Relaxed surfaces of Ra3As2O8 (P-3m1)

Miller indices refer to the conventional cell with roughly a = 5.9 Å, c = 7.7 Å. A slab's termination, or an adsorbate's site, needn't be the most stable one. Unless it was free, the lattice is the bulk crystal's, which may come from another functional.

A (0001) slab with H2O added as an adsorbate (2 As, 2 H, 9 O and 3 Ra atoms), relaxed in r2SCAN with the first 5 atoms held:
16
Lattice="5.9145 0 0 -2.9573 5.1221 0 0 0 21.4266" pbc="T T F"
Ra 0.001 3.412 6.825
O 1.58 0.919 7.302
O 4.332 0.907 7.308
O 2.967 3.294 7.302
As 2.959 1.707 7.889
O -0.005 3.446 9.361
Ra -2.95 5.117 9.455
O 2.95 1.715 9.587
As 0.015 3.439 11.056
O -0.026 1.839 11.615
O -1.37 4.219 11.646
O 1.394 4.209 11.644
Ra 3.01 1.742 12.19
H 0.339 1.126 13.217
H -1.904 4.94 13.304
O 0.866 0.601 13.854

A (0001) slab (2 As, 8 O and 3 Ra atoms), relaxed in r2SCAN with the first 5 atoms held:
13
Lattice="5.9145 0 0 -2.9573 5.1221 0 0 0 21.4266" pbc="T T F"
Ra 0.001 3.412 6.825
O 1.58 0.919 7.302
O 4.332 0.907 7.308
O 2.967 3.294 7.302
As 2.959 1.707 7.889
O 0.015 3.407 9.372
Ra -2.955 5.121 9.48
O 2.953 1.711 9.587
As 0.005 3.411 11.074
O -1.372 4.211 11.645
O -0.002 1.821 11.657
O 1.383 4.202 11.66
Ra 2.957 1.706 12.108
